Relaxed point defects in Sn2ZnHgP4 (I-42m)

Each is one defect in a periodic cell, named by the atoms that it adds and removes. Nearby atoms may have rearranged, and its site needn't be the most stable one. Unless it was free, the lattice is the bulk crystal's, which may come from another functional.

One interstitial Sn atom (Hg6P24Sn13Zn6, charge +3, atomic moments summing to 0.6 μB), relaxed in r2SCAN:
49
Lattice="2.8772 -8.6316 -5.7748 2.8772 8.6316 -5.7748 8.6316 -2.8772 5.7748" pbc="T T T"
Sn 8.63 -0.005 -8.657
Sn 6.031 -2.85 -8.523
P 4.227 -4.284 -7.241
P 7.381 -1.439 -7.004
P 4.341 1.661 -7.008
Zn 8.581 2.881 -5.767
Hg 5.761 -5.901 -5.674
Zn 2.868 -2.886 -5.746
Hg 5.77 0.027 -5.717
Zn 8.668 -2.861 -5.649
Zn 2.91 2.927 -5.641
P 7.18 -4.212 -4.453
P 4.16 -7.325 -4.365
P 4.242 -1.514 -4.44
P 10.029 -1.468 -4.37
P 7.273 1.539 -4.354
P 4.31 4.29 -4.377
P 13.168 -4.112 -4.186
Sn 11.509 -5.759 -3.222
Sn 8.353 -5.766 -2.868
Sn 2.904 -5.699 -2.873
Sn 5.725 -2.85 -2.912
Sn 2.885 -0.051 -2.916
Sn 8.637 0.013 -2.899
Sn 5.735 2.865 -2.886
Sn 11.575 -2.583 -2.755
P 10.141 -4.379 -1.475
P 4.428 -4.368 -1.385
P 1.396 -1.402 -1.393
P 7.134 -1.372 -1.419
P 10.264 1.283 -1.396
P 4.35 1.361 -1.414
P 7.021 4.474 -1.39
P 10.056 -10.258 -1.317
P 7.03 -7.16 -1.302
Hg 8.635 2.868 -0.602
Zn 5.691 -0.058 -0.148
Hg 8.639 -8.613 -0.016
Hg 2.937 -2.868 -0.019
Hg 8.516 -2.833 0.082
P 10.18 -1.43 1.337
P 10.148 -7.138 1.351
P 7.098 -4.439 1.377
P 4.402 -1.327 1.366
P 6.999 1.255 1.461
Sn 5.721 -2.892 2.836
Sn 8.676 -5.756 2.854
Sn 8.592 -0.285 2.909
Zn 8.679 -2.911 5.67

P in place of one Hg atom (Hg5P25Sn12Zn6, charge +3), loosely relaxed in r2SCAN:
48
Lattice="2.8772 -8.6316 -5.7748 2.8772 8.6316 -5.7748 8.6316 -2.8772 5.7748" pbc="T T T"
Sn 5.652 -2.872 -8.638
P 4.226 -4.291 -7.147
P 7.136 -1.368 -6.974
P 4.396 1.393 -6.982
Hg 5.766 -5.754 -5.775
P 5.768 0.007 -5.775
Zn 8.66 -2.868 -5.674
Zn 2.851 2.87 -5.69
P 4.383 -1.361 -4.57
P 7.137 1.388 -4.557
P 4.25 -7.281 -4.409
P 7.285 -4.266 -4.4
P 13.03 -4.241 -4.432
P 10.108 -1.501 -4.374
P 4.209 4.309 -4.376
Sn 5.765 -8.546 -2.857
Sn 8.655 -5.775 -2.893
Sn 2.982 -5.744 -2.885
Sn 11.533 -2.964 -2.86
Sn 5.851 -2.849 -2.917
Sn 8.65 -0.081 -2.887
Sn 2.856 0.082 -2.925
Sn 5.662 2.887 -2.89
Sn 8.608 5.754 -2.873
P 10.145 -10.167 -1.378
P 4.4 -4.295 -1.407
P 1.402 -1.36 -1.433
P 4.379 1.346 -1.379
P 10.16 1.335 -1.41
P 7.073 4.385 -1.397
P 7.161 -7.112 -1.348
P 10.12 -4.402 -1.35
P 7.108 -1.357 -1.349
Zn 5.723 -5.755 -0.119
Zn 11.542 -5.751 -0.071
Hg 8.729 -8.589 -0.008
Hg 8.542 -2.963 0.026
Hg 2.857 -2.845 0.005
Zn 0.03 -0.004 -0.048
Zn 5.707 -0.015 0.028
Hg 8.609 2.849 -0.008
P 10.068 -1.388 1.339
P 10.214 -7.093 1.423
P 7.018 -4.47 1.401
P 4.33 -1.366 1.43
P 7.099 1.345 1.362
Sn 8.634 -5.749 2.877
Sn 8.592 -0.015 2.874

P in place of one Hg atom (Hg5P25Sn12Zn6, charge +1, atomic moments summing to 1.1 μB), loosely relaxed in r2SCAN:
48
Lattice="2.8772 -8.6316 -5.7748 2.8772 8.6316 -5.7748 8.6316 -2.8772 5.7748" pbc="T T T"
Sn 5.724 -2.908 -8.669
P 4.236 -4.259 -7.148
P 7.236 -1.516 -7.117
P 4.33 1.46 -7.028
P 5.768 0.077 -5.932
Zn 2.969 -2.807 -5.807
Zn 8.563 2.815 -5.839
Hg 5.757 -5.734 -5.749
Zn 8.667 -2.859 -5.69
P 4.424 -1.304 -4.537
P 7.07 1.406 -4.524
P 4.246 -7.276 -4.388
P 7.285 -4.24 -4.372
P 13.038 -4.244 -4.4
P 10.073 -1.479 -4.364
P 4.234 4.247 -4.399
Sn 5.758 -8.622 -2.879
Sn 8.635 -5.773 -2.879
Sn 2.925 -5.737 -2.885
Sn 5.776 -2.857 -2.899
Sn 11.523 -2.936 -2.854
Sn 8.594 -0.05 -2.903
Sn 2.879 0.039 -2.91
Sn 5.701 2.888 -2.861
Sn 8.613 5.745 -2.878
P 10.14 -10.16 -1.37
P 7.123 -7.135 -1.36
P 4.393 -4.365 -1.379
P 1.371 -1.361 -1.402
P 10.146 1.327 -1.41
P 4.37 1.362 -1.354
P 7.092 4.41 -1.363
P 10.132 -4.41 -1.348
P 7.109 -1.379 -1.348
Hg 8.707 -8.578 0.005
Hg 8.566 -2.956 0.032
Hg 2.865 -2.866 -0.007
Zn 0.016 0 -0.017
Zn 5.737 -0.005 0.01
Hg 8.633 2.863 -0.011
Zn 11.473 -0.013 0.068
P 10.22 -7.046 1.387
P 7.028 -4.474 1.393
P 4.373 -1.374 1.392
P 10.084 -1.387 1.374
P 7.108 1.359 1.375
Sn 8.628 -5.758 2.88
Sn 8.601 -0.004 2.892

P in place of one Zn atom (Hg6P25Sn12Zn5, charge +3), relaxed in r2SCAN:
48
Lattice="2.8772 -8.6316 -5.7748 2.8772 8.6316 -5.7748 8.6316 -2.8772 5.7748" pbc="T T T"
Sn 5.831 -2.867 -8.695
Sn 8.653 -0.058 -8.651
Sn 5.671 2.902 -8.669
P 4.245 -4.151 -7.177
P 4.246 1.491 -7.159
P 7.245 -1.5 -7.141
Hg 5.781 -5.7 -5.919
Zn 8.571 -2.914 -5.78
Zn 2.884 2.852 -5.791
Zn 8.61 2.863 -5.796
Hg 5.722 -0.011 -5.718
Hg 11.426 0.068 -5.641
Hg 5.849 5.691 -5.62
P 4.206 -7.297 -4.507
P 13.062 -4.186 -4.532
P 7.214 -4.267 -4.397
P 4.189 -1.513 -4.352
P 9.929 -1.535 -4.424
P 7.264 1.509 -4.411
P 4.237 4.197 -4.404
Sn 8.632 -5.742 -2.906
Sn 5.741 -2.87 -2.881
Sn 11.481 -2.803 -2.914
Sn 8.592 -0.016 -2.902
Sn 2.898 0.071 -2.865
Sn 5.771 2.855 -2.895
Sn 11.425 2.872 -2.864
Sn 8.638 5.673 -2.859
P 7.11 -7.113 -1.405
P 4.371 -4.411 -1.409
P 10.169 -4.379 -1.429
P 7.116 -1.379 -1.375
P 10.141 1.304 -1.382
P 7.082 4.381 -1.353
P 10.201 -10.168 -1.257
P 4.433 1.357 -1.347
P 1.33 -1.319 -1.239
Hg 8.597 2.811 -0.108
Zn 11.499 -5.701 -0.018
Hg 8.651 -2.88 -0.04
P 0.007 0.007 -0.007
Zn 5.815 0.003 -0.001
P 10.131 -7.033 1.38
P 7.126 -4.388 1.357
P 4.479 -1.355 1.414
P 10.148 -1.378 1.374
P 7.146 1.353 1.413
Sn 8.722 0.028 2.885

P in place of one Zn atom (Hg6P25Sn12Zn5, charge +1), loosely relaxed in r2SCAN:
48
Lattice="2.8772 -8.6316 -5.7748 2.8772 8.6316 -5.7748 8.6316 -2.8772 5.7748" pbc="T T T"
Sn 8.562 -0.126 -8.726
Sn 5.647 2.798 -8.727
Sn 5.728 -2.911 -8.554
P 4.203 -4.284 -7.088
P 7.268 -1.544 -7.103
P 4.214 1.502 -7.113
Hg 5.791 -5.796 -5.882
Hg 5.777 0.023 -5.766
Zn 2.905 2.935 -5.786
Zn 8.619 -2.907 -5.729
Hg 11.419 0.006 -5.692
Hg 5.803 5.714 -5.716
P 4.166 -7.369 -4.588
P 7.231 -4.288 -4.4
P 4.265 -1.542 -4.443
P 7.284 1.534 -4.394
P 4.228 4.27 -4.352
P 9.971 -1.555 -4.331
P 13.064 -4.165 -4.203
Sn 2.981 0.071 -2.986
Sn 8.595 -5.792 -2.892
Sn 5.735 -2.902 -2.905
Sn 8.631 0.024 -2.865
Sn 5.806 2.922 -2.886
Sn 11.465 2.922 -2.861
Sn 8.655 5.732 -2.866
Sn 11.42 -2.927 -2.755
P 7.047 -7.189 -1.45
P 4.339 -4.454 -1.452
P 10.252 -10.07 -1.394
P 7.108 -1.377 -1.394
P 1.46 -1.225 -1.4
P 4.465 1.369 -1.409
P 10.039 -4.461 -1.299
P 10.14 1.41 -1.335
P 7.146 4.423 -1.334
Zn 5.737 -5.775 -0.058
Zn 11.48 -5.766 0.009
Hg 8.608 -2.843 0.024
Zn 5.809 0.019 -0.027
Hg 8.73 3.006 0.08
P 10.169 -1.328 1.333
P 7.132 1.435 1.33
P 10.096 -7.085 1.396
P 7.097 -4.388 1.361
P 4.464 -1.359 1.365
Sn 8.679 0.081 2.805
P 8.61 -2.92 5.587

Hg in place of one P atom (Hg7P23Sn12Zn6, charge +1, atomic moments summing to 1.1 μB), relaxed in r2SCAN:
48
Lattice="2.8772 -8.6316 -5.7748 2.8772 8.6316 -5.7748 8.6316 -2.8772 5.7748" pbc="T T T"
Sn 5.78 -2.843 -8.674
Sn 8.742 -0.075 -8.552
Sn 5.69 2.999 -8.568
P 4.181 -4.171 -7.191
P 7.287 -1.555 -7.103
P 4.227 1.53 -7.113
Hg 5.948 -5.529 -6.116
Hg 5.76 -0.005 -5.786
Zn 8.619 -2.943 -5.722
Hg 11.517 -0.04 -5.655
Hg 5.742 5.771 -5.669
Hg 4.194 -7.32 -4.579
P 13.069 -4.169 -4.391
P 4.245 -1.515 -4.4
P 9.96 -1.54 -4.367
P 7.276 1.506 -4.412
P 4.229 4.225 -4.375
P 7.229 -4.287 -4.33
Sn 5.728 -2.864 -2.855
Sn 11.51 -2.848 -2.861
Sn 2.871 -0.003 -2.918
Sn 8.62 0.009 -2.875
Sn 5.789 2.869 -2.902
Sn 11.474 2.866 -2.913
Sn 8.608 5.725 -2.911
Sn 8.641 -5.785 -2.844
P 10.072 -10.11 -1.432
P 10.15 -4.382 -1.372
P 1.404 -1.439 -1.432
P 7.117 -1.357 -1.371
P 4.425 1.319 -1.4
P 10.149 1.365 -1.371
P 7.118 4.384 -1.364
P 7.166 -7.135 -1.303
P 4.386 -4.348 -1.312
Zn 11.315 5.557 -0.356
Zn 5.759 -5.756 -0.002
Zn 11.482 -5.725 0.028
Hg 8.622 -2.877 -0.001
Zn 5.78 -0.006 0.017
Zn 11.489 0.009 0.019
Hg 8.652 2.888 0.009
P 10.121 -7.084 1.378
P 7.11 -4.39 1.367
P 4.426 -1.368 1.377
P 10.134 -1.365 1.378
P 7.124 1.382 1.377
Sn 8.623 -0.001 2.862

Hg in place of one P atom (Hg7P23Sn12Zn6, charge +3), relaxed in r2SCAN:
48
Lattice="2.8772 -8.6316 -5.7748 2.8772 8.6316 -5.7748 8.6316 -2.8772 5.7748" pbc="T T T"
Hg 6.427 0.686 -9.647
Sn 5.784 -2.902 -8.648
Sn 8.857 -0.15 -8.453
Sn 5.604 3.127 -8.47
P 4.188 -4.218 -7.16
P 7.29 -1.563 -7.086
P 4.219 1.534 -7.102
Hg 5.945 -5.551 -6.049
Zn 2.879 -2.847 -5.768
Hg 5.765 0.005 -5.754
Zn 8.63 -2.958 -5.673
Zn 8.62 2.862 -5.737
Hg 5.728 5.75 -5.654
Hg 11.506 -0.073 -5.648
P 4.241 -1.515 -4.409
P 9.945 -1.527 -4.359
P 7.265 1.507 -4.388
P 4.242 4.208 -4.366
P 7.219 -4.285 -4.315
P 13.088 -4.157 -4.35
Sn 8.656 -5.769 -2.86
Sn 5.737 -2.835 -2.867
Sn 2.884 0.005 -2.926
Sn 8.607 0.01 -2.859
Sn 5.774 2.851 -2.873
Sn 11.471 2.87 -2.926
Sn 8.607 5.724 -2.919
Sn 11.455 -2.846 -2.843
P 10.069 -10.095 -1.439
P 10.14 -4.394 -1.353
P 1.433 -1.455 -1.441
P 7.113 -1.356 -1.356
P 4.398 1.314 -1.367
P 10.174 1.358 -1.38
P 7.101 4.414 -1.368
P 7.159 -7.108 -1.304
P 4.416 -4.355 -1.319
Zn 11.227 5.453 -0.49
Hg 8.608 2.852 -0.098
Hg 8.622 -2.871 -0.016
Zn 5.802 0.025 0.013
Zn 11.471 0.023 0.058
P 10.131 -7.094 1.335
P 4.416 -1.344 1.34
P 7.112 -4.38 1.354
P 10.132 -1.382 1.371
P 7.144 1.395 1.38
Sn 8.644 -0.003 2.848

Hg in place of one P atom (Hg7P23Sn12Zn6, charge -1), loosely relaxed in r2SCAN:
48
Lattice="2.8772 -8.6316 -5.7748 2.8772 8.6316 -5.7748 8.6316 -2.8772 5.7748" pbc="T T T"
Sn 5.791 -2.808 -8.667
Sn 8.597 0.01 -8.628
Sn 5.782 2.855 -8.633
P 4.181 -4.129 -7.207
P 7.31 -1.588 -7.072
P 4.205 1.535 -7.071
Hg 5.917 -5.546 -6.176
Hg 5.759 -0.03 -5.812
Zn 8.604 -2.975 -5.698
Hg 5.793 5.809 -5.663
Hg 11.518 0.021 -5.639
Hg 4.231 -7.283 -4.761
P 13.097 -4.117 -4.399
P 9.975 -1.555 -4.364
P 4.248 -1.517 -4.376
P 7.299 1.496 -4.432
P 4.232 4.247 -4.377
P 7.21 -4.324 -4.326
Sn 2.869 -0.009 -2.891
Sn 8.626 -0.003 -2.878
Sn 11.486 2.847 -2.926
Sn 5.808 2.87 -2.929
Sn 8.597 5.739 -2.929
Sn 8.617 -5.809 -2.818
Sn 5.711 -2.903 -2.83
Sn 11.523 -2.842 -2.834
P 10.036 -10.112 -1.429
P 10.147 -4.389 -1.368
P 1.386 -1.455 -1.439
P 7.109 -1.358 -1.372
P 4.459 1.333 -1.419
P 10.143 1.362 -1.364
P 7.122 4.378 -1.37
P 7.155 -7.162 -1.302
P 4.356 -4.355 -1.291
Zn 5.778 -5.747 -0.036
Hg 8.616 -2.883 0.009
Zn 5.769 -0.02 0.043
Zn 11.481 0.003 0.039
Hg 8.674 2.915 0.035
Zn 11.46 -5.732 0.064
P 10.143 -7.1 1.438
P 7.103 -4.403 1.381
P 10.124 -1.357 1.411
P 4.422 -1.343 1.439
P 7.131 1.389 1.382
Sn 8.606 0.002 2.9
Zn 8.475 -3.02 5.37

Hg in place of one P atom (Hg7P23Sn12Zn6, charge +2, atomic moments summing to 0.6 μB), relaxed in r2SCAN:
48
Lattice="2.8772 -8.6316 -5.7748 2.8772 8.6316 -5.7748 8.6316 -2.8772 5.7748" pbc="T T T"
Sn 5.786 -2.866 -8.66
Sn 8.851 -0.206 -8.567
Sn 5.56 3.124 -8.592
P 4.179 -4.196 -7.175
P 7.295 -1.549 -7.113
P 4.244 1.541 -7.142
Hg 5.955 -5.526 -6.074
Hg 5.775 0.013 -5.785
Zn 8.606 2.852 -5.787
Zn 8.627 -2.937 -5.724
Hg 11.494 -0.037 -5.672
Hg 5.748 5.74 -5.674
P 13.064 -4.185 -4.357
P 4.247 -1.5 -4.421
P 9.958 -1.529 -4.378
P 7.262 1.512 -4.393
P 4.233 4.218 -4.371
Hg 4.143 -7.364 -4.262
P 7.239 -4.272 -4.329
Sn 8.648 -5.783 -2.858
Sn 5.729 -2.846 -2.874
Sn 11.493 -2.835 -2.869
Sn 2.878 0.004 -2.928
Sn 8.627 0.015 -2.88
Sn 5.777 2.871 -2.88
Sn 11.447 2.905 -2.902
Sn 8.648 5.698 -2.897
P 10.099 -10.102 -1.413
P 7.13 -7.147 -1.355
P 4.378 -4.373 -1.368
P 10.14 -4.369 -1.383
P 1.422 -1.421 -1.411
P 7.126 -1.357 -1.383
P 4.408 1.31 -1.375
P 10.154 1.371 -1.373
P 7.123 4.39 -1.362
Zn 11.273 5.506 -0.334
Zn 11.494 -5.693 -0.007
Hg 8.623 -2.869 -0.004
Zn 5.814 0.004 0
Zn 11.5 0.014 0.009
Hg 8.656 2.891 -0.003
P 10.062 -7.009 1.315
P 7.103 -4.395 1.337
P 4.496 -1.425 1.328
P 10.145 -1.366 1.361
P 7.137 1.385 1.372
Sn 8.637 -0.004 2.847

Hg in place of one Sn atom (Hg7P24Sn11Zn6, charge -2), relaxed in r2SCAN:
48
Lattice="2.8772 -8.6316 -5.7748 2.8772 8.6316 -5.7748 8.6316 -2.8772 5.7748" pbc="T T T"
Sn 5.751 -2.879 -8.66
P 7.272 -1.514 -7.16
P 4.238 -4.235 -7.132
P 4.216 1.506 -7.143
Zn 8.624 -2.88 -5.782
Hg 5.701 0 -5.8
Hg 5.728 -5.804 -5.73
P 4.227 -7.308 -4.41
P 7.253 -4.232 -4.397
P 13.015 -4.229 -4.386
P 4.247 -1.54 -4.373
P 9.993 -1.517 -4.405
P 7.28 1.515 -4.432
P 4.232 4.24 -4.411
Sn 5.725 -8.618 -2.941
Hg 2.879 -5.751 -2.893
Sn 8.606 -5.758 -2.886
Sn 2.887 -0.014 -2.878
Sn 8.647 0.018 -2.904
Sn 5.764 2.874 -2.92
Sn 5.742 -2.899 -2.829
Sn 11.512 -2.846 -2.848
P 7.089 -7.13 -1.398
P 4.414 -4.395 -1.367
P 10.134 -4.398 -1.397
P 1.367 -1.384 -1.381
P 7.143 -1.341 -1.387
P 4.412 1.372 -1.391
P 10.17 1.369 -1.39
P 7.115 4.384 -1.384
P 10.137 -10.154 -1.347
Hg 8.632 -8.576 0.027
Zn 11.467 -5.75 0.013
Zn 5.767 -5.719 -0.029
Hg 2.931 -2.893 -0.027
Hg 8.629 -2.884 0.008
Zn 0.035 -0.018 -0.004
Zn 5.762 -0.007 -0.008
Zn 11.504 -0.044 -0.016
Hg 8.65 2.87 0.005
P 10.139 -7.1 1.362
P 7.112 -4.392 1.398
P 4.405 -1.362 1.393
P 10.134 -1.36 1.41
P 7.115 1.358 1.39
Sn 8.673 -5.766 2.839
Sn 5.764 -2.87 2.893
Sn 8.621 -0.003 2.923

Hg in place of one Sn atom (Hg7P24Sn11Zn6, charge -1, atomic moments summing to 0.6 μB), relaxed in r2SCAN:
48
Lattice="2.8772 -8.6316 -5.7748 2.8772 8.6316 -5.7748 8.6316 -2.8772 5.7748" pbc="T T T"
Sn 5.748 -2.878 -8.667
P 7.263 -1.514 -7.161
P 4.225 1.503 -7.159
P 4.245 -4.239 -7.139
Zn 8.626 -2.876 -5.782
Hg 5.701 0 -5.78
Zn 2.899 8.615 -5.765
Hg 5.742 -5.794 -5.74
P 4.232 -7.291 -4.429
P 7.257 -4.233 -4.401
P 13.01 -4.236 -4.394
P 4.24 -1.543 -4.373
P 9.992 -1.517 -4.408
P 7.269 1.514 -4.424
P 4.231 4.229 -4.409
Sn 5.716 -8.614 -2.921
Sn 8.62 -5.75 -2.894
Hg 2.873 -5.735 -2.871
Sn 11.512 -2.851 -2.858
Sn 2.889 -0.009 -2.884
Sn 8.646 0.014 -2.907
Sn 5.765 2.876 -2.91
Sn 8.637 5.753 -2.877
Sn 5.755 -2.887 -2.844
P 10.135 -10.157 -1.358
P 7.083 -7.106 -1.396
P 4.419 -4.396 -1.376
P 10.139 -4.397 -1.395
P 1.375 -1.386 -1.379
P 7.141 -1.339 -1.384
P 4.412 1.367 -1.387
P 10.171 1.359 -1.392
P 7.114 4.384 -1.381
Hg 8.627 -8.586 0.024
Zn 11.481 -5.753 0.001
Zn 5.76 -5.715 0.011
Hg 2.912 -2.891 0.008
Hg 8.634 -2.881 -0.002
Zn 5.761 -0.008 -0.004
Zn 11.508 -0.049 -0.007
Hg 8.648 2.862 0.004
P 10.138 -7.104 1.339
P 7.123 -4.386 1.398
P 4.4 -1.363 1.387
P 10.133 -1.368 1.405
P 7.113 1.353 1.388
Sn 8.668 -5.776 2.848
Sn 8.627 -0.002 2.913

Zn in place of one P atom (Hg6P23Sn12Zn7, charge +1), loosely relaxed in r2SCAN:
48
Lattice="2.8772 -8.6316 -5.7748 2.8772 8.6316 -5.7748 8.6316 -2.8772 5.7748" pbc="T T T"
Zn 6.34 0.587 -9.705
Sn 8.618 -0.101 -8.741
Sn 5.831 -2.866 -8.566
P 4.178 -4.199 -7.135
P 4.233 1.578 -7.055
P 7.349 -1.56 -7.041
Hg 5.957 -5.525 -6.028
Hg 5.774 -0.005 -5.783
Zn 8.598 2.841 -5.829
Hg 11.418 0.042 -5.674
Zn 2.882 2.895 -5.683
Hg 5.829 5.701 -5.694
Zn 8.631 -2.931 -5.645
P 4.254 -1.512 -4.384
P 7.273 1.507 -4.372
P 7.248 -4.277 -4.284
P 13.217 -4.026 -4.262
P 9.982 -1.523 -4.324
P 4.257 4.251 -4.33
Sn 2.791 -5.756 -2.986
Sn 2.889 0.002 -2.903
Sn 5.796 2.874 -2.857
Sn 11.48 2.867 -2.924
Sn 8.615 -5.811 -2.817
Sn 5.705 -2.887 -2.825
Sn 11.486 -2.802 -2.76
Sn 8.62 0.01 -2.842
P 10.034 -10.067 -1.425
P 7.057 -7.2 -1.405
P 4.319 -4.45 -1.406
P 1.434 -1.454 -1.412
P 4.413 1.328 -1.35
P 10.13 -4.404 -1.349
P 7.113 -1.367 -1.349
P 10.193 1.36 -1.342
P 7.126 4.44 -1.34
Zn 11.224 5.489 -0.537
Hg 8.667 2.907 -0.083
Hg 8.611 -2.891 0.024
Zn 5.824 0.024 0.035
Zn 11.479 -5.714 0.052
P 4.462 -1.37 1.347
P 10.091 -7.069 1.351
P 7.083 -4.425 1.354
P 10.132 -1.37 1.397
P 7.174 1.429 1.39
Sn 5.738 -2.895 2.835
Sn 8.638 0.006 2.875

Zn in place of one P atom (Hg6P23Sn12Zn7, charge -1), loosely relaxed in r2SCAN:
48
Lattice="2.8772 -8.6316 -5.7748 2.8772 8.6316 -5.7748 8.6316 -2.8772 5.7748" pbc="T T T"
Sn 8.593 -0.015 -8.658
Sn 5.752 2.835 -8.655
Sn 5.795 -2.814 -8.647
P 4.2 -4.162 -7.205
P 7.323 -1.577 -7.074
P 4.202 1.544 -7.068
Hg 5.624 -5.851 -6.018
Hg 5.766 -0.021 -5.808
Zn 8.585 -2.992 -5.697
Hg 11.493 0.025 -5.659
Zn 4.199 -7.315 -4.454
P 7.145 -4.382 -4.404
P 13.171 -4.056 -4.396
P 9.965 -1.561 -4.364
P 4.245 -1.536 -4.412
P 7.296 1.509 -4.422
P 4.242 4.261 -4.373
Sn 8.595 -5.795 -2.866
Sn 5.72 -2.924 -2.874
Sn 2.901 -0.007 -2.92
Sn 8.628 0.003 -2.878
Sn 5.798 2.88 -2.908
Sn 11.533 -2.838 -2.842
P 10.079 -10.078 -1.422
P 10.138 -4.398 -1.398
P 1.418 -1.408 -1.423
P 7.106 -1.375 -1.391
P 4.434 1.346 -1.422
P 10.151 1.378 -1.362
P 7.135 4.394 -1.366
P 7.135 -7.166 -1.344
P 4.35 -4.38 -1.333
Zn 5.776 -5.75 -0.044
Zn 11.456 -5.753 0.02
Hg 8.625 -2.885 -0.002
Zn 5.776 -0.002 0
Zn 11.485 0.02 0.045
Hg 8.716 2.964 0.039
Hg 2.938 -2.836 0.093
P 7.139 1.416 1.345
P 10.134 -7.097 1.428
P 7.109 -4.4 1.382
P 10.127 -1.355 1.398
P 4.448 -1.338 1.421
Sn 8.627 -5.756 2.873
Sn 5.747 -2.878 2.865
Sn 8.611 0.034 2.868
Zn 8.618 -2.867 5.44

Zn in place of one P atom (Hg6P23Sn12Zn7, charge -3), relaxed in r2SCAN:
48
Lattice="2.8772 -8.6316 -5.7748 2.8772 8.6316 -5.7748 8.6316 -2.8772 5.7748" pbc="T T T"
Sn 5.735 -2.857 -8.652
P 7.297 -1.536 -7.166
P 4.294 -4.238 -7.109
P 4.234 1.558 -7.144
Zn 2.903 -2.869 -5.752
Zn 8.67 -2.851 -5.814
Hg 5.745 -0.023 -5.841
Hg 5.814 -5.678 -5.551
Zn 4.182 -7.343 -4.706
P 7.299 1.504 -4.451
P 12.959 -4.255 -4.42
P 10.034 -1.488 -4.413
P 4.219 4.238 -4.392
P 7.383 -4.126 -4.31
P 4.251 -1.485 -4.344
Sn 5.649 -8.535 -3.02
Sn 2.998 -5.858 -3.02
Sn 11.532 -2.842 -2.869
Sn 8.639 0 -2.919
Sn 5.745 2.835 -2.923
Sn 8.633 -5.754 -2.822
Sn 5.754 -2.871 -2.834
Sn 2.864 0.014 -2.818
P 10.089 -10.213 -1.391
P 7.128 -7.144 -1.379
P 4.374 -4.379 -1.367
P 10.184 -4.37 -1.357
P 1.296 -1.389 -1.387
P 7.128 -1.323 -1.361
P 10.14 1.356 -1.389
P 7.104 4.362 -1.409
P 4.373 1.424 -1.336
Zn 5.781 -5.747 -0.073
Zn 11.376 5.649 -0.102
Hg 8.691 -8.572 0
Hg 2.873 -2.853 -0.006
Hg 8.632 -2.873 0.028
Zn 5.715 -0.005 0.015
Zn 11.488 -0.016 0.009
Hg 8.576 2.825 0.019
P 10.184 -7.11 1.392
P 7.102 -4.422 1.362
P 4.369 -1.371 1.385
P 10.139 -1.35 1.432
P 7.087 1.323 1.445
Sn 8.652 -5.787 2.837
Sn 5.718 -2.884 2.828
Sn 8.627 -0.011 2.978

Zn in place of one P atom (Hg6P23Sn12Zn7, charge +2, atomic moments summing to 0.6 μB), relaxed in r2SCAN:
48
Lattice="2.8772 -8.6316 -5.7748 2.8772 8.6316 -5.7748 8.6316 -2.8772 5.7748" pbc="T T T"
Zn 6.249 0.512 -9.517
Sn 8.668 -0.062 -8.655
Sn 5.82 -2.885 -8.593
P 4.186 -4.204 -7.142
P 7.336 -1.559 -7.065
P 4.231 1.569 -7.083
Hg 5.964 -5.532 -6.038
Hg 5.768 -0.003 -5.791
Zn 8.62 2.859 -5.786
Zn 2.862 -2.839 -5.739
Hg 11.458 -0.002 -5.678
Zn 2.869 2.899 -5.688
Hg 5.792 5.722 -5.686
Zn 8.634 -2.937 -5.647
P 4.252 -1.51 -4.395
P 7.27 1.509 -4.388
P 4.256 4.236 -4.351
P 7.238 -4.274 -4.296
P 13.207 -4.039 -4.27
P 9.973 -1.52 -4.344
Sn 2.819 -5.692 -2.901
Sn 2.891 0.008 -2.915
Sn 8.612 0.009 -2.858
Sn 5.786 2.864 -2.872
Sn 8.629 -5.787 -2.831
Sn 5.719 -2.861 -2.841
Sn 11.468 -2.814 -2.788
P 10.06 -10.075 -1.427
P 7.096 -7.16 -1.365
P 4.363 -4.415 -1.373
P 1.443 -1.45 -1.425
P 7.113 -1.359 -1.351
P 4.412 1.324 -1.36
P 10.201 1.352 -1.372
P 7.109 4.443 -1.36
P 10.134 -4.398 -1.347
Zn 11.24 5.479 -0.507
Hg 8.581 2.818 -0.165
Hg 8.61 -2.881 0.008
Zn 5.81 0.022 0.029
P 10.119 -7.091 1.34
P 4.425 -1.348 1.345
P 7.098 -4.4 1.366
P 10.134 -1.376 1.383
P 7.157 1.41 1.398
Sn 8.62 -5.762 2.846
Sn 5.734 -2.879 2.844
Sn 8.651 0.002 2.865

Zn in place of one P atom (Hg6P23Sn12Zn7, charge -2, atomic moments summing to 0.5 μB), loosely relaxed in r2SCAN:
48
Lattice="2.8772 -8.6316 -5.7748 2.8772 8.6316 -5.7748 8.6316 -2.8772 5.7748" pbc="T T T"
Sn 5.761 -2.832 -8.656
P 4.247 -4.192 -7.158
P 7.309 -1.555 -7.126
P 4.218 1.548 -7.108
Hg 5.743 -5.737 -5.811
Zn 8.634 -2.912 -5.758
Hg 5.757 -0.022 -5.826
Zn 4.198 -7.32 -4.596
P 7.269 -4.251 -4.362
P 13.043 -4.171 -4.416
P 4.248 -1.507 -4.377
P 10.003 -1.524 -4.387
P 7.302 1.504 -4.44
P 4.227 4.245 -4.381
Sn 5.68 -8.587 -2.955
Sn 2.937 -5.831 -2.952
Sn 5.74 -2.893 -2.854
Sn 11.531 -2.844 -2.856
Sn 2.881 0.004 -2.861
Sn 8.637 0.002 -2.899
Sn 5.781 2.862 -2.92
Sn 8.617 -5.776 -2.844
P 10.084 -10.146 -1.404
P 7.131 -7.155 -1.363
P 4.363 -4.379 -1.353
P 10.159 -4.381 -1.375
P 1.352 -1.396 -1.397
P 7.121 -1.347 -1.376
P 4.412 1.389 -1.386
P 10.145 1.366 -1.373
P 7.122 4.376 -1.383
Zn 5.778 -5.748 -0.06
Zn 11.494 -5.745 0.026
Hg 8.629 -2.877 0.018
Hg 2.901 -2.85 0.044
Zn 5.736 -0.013 0.008
Zn 11.486 -0.003 0.026
Hg 8.636 2.88 0.038
Hg 8.655 -8.584 0.059
P 10.158 -7.098 1.415
P 7.107 -4.412 1.373
P 4.407 -1.362 1.409
P 10.133 -1.353 1.42
P 7.106 1.354 1.397
Sn 8.637 -5.77 2.86
Sn 5.734 -2.887 2.851
Sn 8.622 0.012 2.931
Zn 8.544 -2.933 5.575
